Relaxed structures: I41md NbP(101) on R-3c InF3(01-12)

3 cells of NbP(101) on 2 of InF3(01-12), with [1-3-1] along [20-2-1]; the film is strained by +1.6% and −3.2% in the plane and +0.6% along its normal. The learned potential PET-MAD placed the film on the substrate, for up to three pairs of terminations. DFT then relaxed up to 6 Å on each side of the interface, with the rest of the substrate held and the rest of the film rigid, and the same atoms of each slab alone.

The strained slab of I41md NbP(101) alone (24 Nb and 24 P atoms), relaxed in r2SCAN+rVV10:
48
Lattice="5.0827 5.7461 0 -5.0827 5.7461 0 0 0 25.6" pbc="T T F"
P -0.008 0.553 6.802
P -1.702 6.299 6.802
P 1.686 6.299 6.802
Nb -3.396 4.58 7.335
Nb -0.008 4.58 7.335
Nb 3.381 4.58 7.335
Nb -3.396 7.579 8.118
Nb -0.008 7.579 8.118
Nb 3.381 7.579 8.118
P -1.702 4.115 9.104
P 1.686 4.115 9.104
P -0.008 9.861 9.104
P -0.008 1.48 9.956
P -1.702 7.226 9.956
P 1.686 7.226 9.956
Nb -3.396 5.444 10.47
Nb -0.008 5.444 10.47
Nb 3.381 5.444 10.47
Nb -1.702 2.817 11.266
Nb 1.687 2.817 11.266
Nb -0.008 8.563 11.266
P -1.702 5.072 12.355
P 1.686 5.072 12.355
P -0.008 10.818 12.355
P -0.008 2.417 13.134
P -1.702 8.163 13.134
P 1.686 8.163 13.134
Nb -3.395 6.393 13.695
Nb -0.007 6.393 13.695
Nb 3.382 6.393 13.695
Nb -1.701 3.732 14.488
Nb 1.688 3.732 14.488
Nb -0.007 9.478 14.488
P -0.008 0.26 15.544
P -1.702 6.006 15.544
P 1.686 6.006 15.544
P -0.006 3.352 16.39
P -1.7 9.098 16.39
P 1.688 9.098 16.39
Nb -3.395 7.277 16.934
Nb -0.006 7.277 16.934
Nb 3.382 7.277 16.934
Nb -1.698 4.727 17.582
Nb 1.691 4.727 17.582
Nb -0.004 10.473 17.582
P -0.015 1.055 18.789
P -1.709 6.801 18.789
P 1.679 6.801 18.789

The interface (60 F, 20 In, 24 Nb and 24 P atoms), relaxed in r2SCAN+rVV10:
128
Lattice="5.0827 5.7461 0 -5.0827 5.7461 0 0 0 44.8" pbc="T T F"
F -3.433 5.462 6.747
F 1.65 5.462 6.747
F -1.533 3.515 7.919
F -1.533 9.261 7.919
F -0.817 6.422 8.008
F 4.266 6.422 8.008
In -2.54 5.303 8.471
In 2.543 5.303 8.471
In -0.031 2.406 8.719
In -0.031 8.152 8.719
F -3.377 7.158 9.126
F 1.706 7.158 9.126
F 0.923 4.131 9.198
F 0.923 9.877 9.198
F -1.833 5.039 10.438
F 3.249 5.039 10.438
F -0.889 2.148 10.563
F -0.889 7.894 10.563
F 1.653 2.967 11.801
F -4.21 5.84 11.797
F 0.872 5.84 11.797
F 1.653 8.713 11.801
In 0 1.875 12.402
In -2.541 4.748 12.402
In 2.541 4.748 12.402
In 0 7.622 12.402
F -0.868 3.668 13.002
F -1.673 6.541 13.002
F 3.409 6.541 13.002
F -0.868 9.414 13.002
F 0.805 1.563 14.294
F -3.347 4.436 14.294
F 1.736 4.436 14.294
F 0.805 7.309 14.294
F -1.673 2.33 15.587
F -0.868 5.204 15.587
F 4.215 5.204 15.587
F -1.673 8.077 15.587
In 0 1.25 16.186
In -2.541 4.123 16.186
In 2.541 4.123 16.186
In 0 6.996 16.186
F 0.868 3.043 16.786
F -3.409 5.916 16.786
F 1.673 5.916 16.786
F 0.868 8.789 16.786
F -0.806 0.938 18.079
F -1.736 3.811 18.079
F 3.347 3.811 18.079
F -0.806 6.684 18.079
F 0.868 4.579 19.371
F -3.409 7.452 19.371
F 1.673 7.452 19.371
F 0.868 10.325 19.371
In -2.533 3.503 19.942
In 2.543 3.493 19.93
In 0.001 0.62 20.001
In 0.015 6.37 19.997
F -0.865 2.428 20.531
F -1.681 5.313 20.532
F 3.396 5.271 20.553
F -0.9 8.142 20.6
F 1.7 3.102 21.774
F 1.795 9.005 21.828
F 0.83 6.16 21.908
F -4.515 6.11 21.979
F -0.664 4.176 23.07
F 3.381 7.025 23.162
F -0.832 9.617 23.246
F -1.528 6.752 23.296
In -2.523 8.481 23.585
In -2.365 3.166 23.682
In 4.846 5.781 23.942
In 0.282 5.871 23.909
F -3.458 4.862 24.071
F 1.941 4.591 24.169
F 1.092 7.787 24.328
F 0.894 1.833 24.358
F -1.42 3.498 25.51
F -1.455 8.113 25.687
P 3.811 5.662 26.374
P 0.307 5.711 26.491
P -3.077 5.707 26.607
P 0.407 2.484 27.393
P -1.369 8.231 27.372
P 1.969 8.191 27.418
Nb -1.395 4.25 27.682
Nb 1.992 4.318 27.746
Nb 0.404 10.035 27.818
Nb 0.316 6.885 28.639
Nb 3.745 6.898 28.586
Nb -3.061 6.905 28.674
P 0.3 4.607 29.646
P -3.027 4.619 29.679
P 3.722 4.644 29.669
P 0.319 1.523 30.526
P -1.362 7.282 30.526
P 2.033 7.27 30.497
Nb -1.357 3.301 31.031
Nb 2.019 3.325 31.024
Nb 0.336 9.061 31.029
Nb -3.057 5.939 31.833
Nb 0.332 5.939 31.833
Nb 3.72 5.939 31.833
P -3.057 3.682 32.916
P 0.332 3.682 32.916
P -1.363 9.428 32.916
P 0.331 0.524 33.707
P -1.363 6.271 33.707
P 2.026 6.271 33.707
Nb -1.361 2.322 34.221
Nb 2.027 2.322 34.221
Nb 0.333 8.068 34.221
Nb -3.055 4.994 35.097
Nb 0.333 4.994 35.097
Nb 3.721 4.994 35.097
P 0.333 2.684 36.029
P -1.361 8.431 36.029
P 2.028 8.431 36.029
P -4.75 5.396 37.076
P -1.361 5.396 37.076
P 2.027 5.396 37.076
Nb -3.054 7.255 37.4
Nb 0.334 7.255 37.4
Nb 3.723 7.255 37.4
Nb -3.055 3.88 38.079
Nb 0.333 3.88 38.079
Nb -1.361 9.626 38.079

The strained slab of I41md NbP(101) alone (24 Nb and 24 P atoms), relaxed in r2SCAN+rVV10:
48
Lattice="5.0827 5.7461 0 -5.0827 5.7461 0 0 0 25.6" pbc="T T F"
P -3.039 5.785 7.013
P 0.349 5.784 7.013
P 3.738 5.784 7.013
P 0.349 2.547 7.82
P -1.345 8.294 7.82
P 2.043 8.294 7.82
Nb -1.345 4.372 8.274
Nb 2.043 4.372 8.274
Nb 0.349 10.118 8.274
Nb -3.039 6.994 9.117
Nb 0.349 6.994 9.117
Nb 3.738 6.994 9.117
P -3.039 4.713 10.172
P 0.349 4.713 10.172
P 3.738 4.713 10.172
P 0.349 1.61 11.019
P -1.345 7.356 11.019
P 2.043 7.356 11.019
Nb -1.345 3.4 11.553
Nb 2.043 3.4 11.553
Nb 0.349 9.146 11.553
Nb -3.039 6.037 12.347
Nb 0.349 6.037 12.347
Nb 3.738 6.037 12.347
P -3.039 3.78 13.429
P 0.349 3.78 13.429
P -1.345 9.526 13.429
P 0.349 0.623 14.221
P -1.345 6.369 14.221
P 2.043 6.369 14.221
Nb -1.344 2.42 14.734
Nb 2.045 2.42 14.734
Nb 0.35 8.166 14.734
Nb -3.038 5.092 15.61
Nb 0.351 5.092 15.61
Nb 3.739 5.092 15.61
P 0.351 2.783 16.543
P -1.343 8.529 16.543
P 2.045 8.529 16.543
P -4.732 5.495 17.589
P -1.344 5.495 17.589
P 2.045 5.495 17.589
Nb -1.342 1.607 17.913
Nb -3.037 7.353 17.913
Nb 0.352 7.353 17.913
Nb -3.038 3.978 18.592
Nb 0.351 3.978 18.592
Nb -1.343 9.724 18.592
